Relaxed crystal structures

Ho3PON4 (I4/mcm), relaxed in r2SCAN:
{"group": "I4/mcm", "cell": {"a": 6.3, "c": 10.53}, "sites": [["Ho", "4a", 0, 0, 0.25], ["Ho", "8h", 0.1748, 0.6748, 0], ["P", "4b", 0, 0.5, 0.25], ["O", "4c", 0, 0, 0], ["N", "16l", 0.142, 0.642, 0.3495]]}

HoZnPO (R-3m), relaxed in r2SCAN:
{"group": "R-3m", "cell": {"a": 3.855, "c": 30.117}, "sites": [["Ho", "6c", 0, 0, 0.3795], ["Zn", "6c", 0, 0, 0.1963], ["P", "6c", 0, 0, 0.1118], ["O", "6c", 0, 0, 0.3056]]}

ScZnPO (R-3m), relaxed in r2SCAN:
{"group": "R-3m", "cell": {"a": 3.743, "c": 28.996}, "sites": [["Sc", "6c", 0, 0, 0.3768], ["Zn", "6c", 0, 0, 0.1962], ["P", "6c", 0, 0, 0.108], ["O", "6c", 0, 0, 0.3063]]}

HoGaPO (P63/mmc), relaxed in r2SCAN:
{"group": "P6_3/mmc", "cell": {"a": 3.762, "c": 22.799}, "sites": [["Ho", "4f", "1/3", "2/3", 0.0619], ["O", "4f", "1/3", "2/3", 0.963], ["P", "4e", 0, 0, 0.1517], ["Ga", "4f", "1/3", "2/3", 0.8036]]}

HoZnPO (P4/nmm), relaxed in r2SCAN:
{"group": "P4/nmm", "origin": 2, "cell": {"a": 3.858, "c": 8.627}, "sites": [["Ho", "2c", 0.25, 0.25, 0.1267], ["Zn", "2b", 0.75, 0.25, 0.5], ["P", "2c", 0.25, 0.25, 0.6753], ["O", "2a", 0.75, 0.25, 0]]}

HoZnPO (P63mc), relaxed in r2SCAN:
{"group": "P6_3mc", "cell": {"a": 3.84, "c": 20.352}, "sites": [["Ho", "2b", "1/3", "2/3", 0.604], ["Ho", "2a", 0, 0, 0.2409], ["Zn", "2b", "1/3", "2/3", 0.8774], ["Zn", "2b", "1/3", "2/3", 0.4597], ["P", "2b", "1/3", "2/3", 0.0029], ["P", "2b", "1/3", "2/3", 0.3377], ["O", "2a", 0, 0, 0.1304], ["O", "2b", "1/3", "2/3", 0.7139]]}
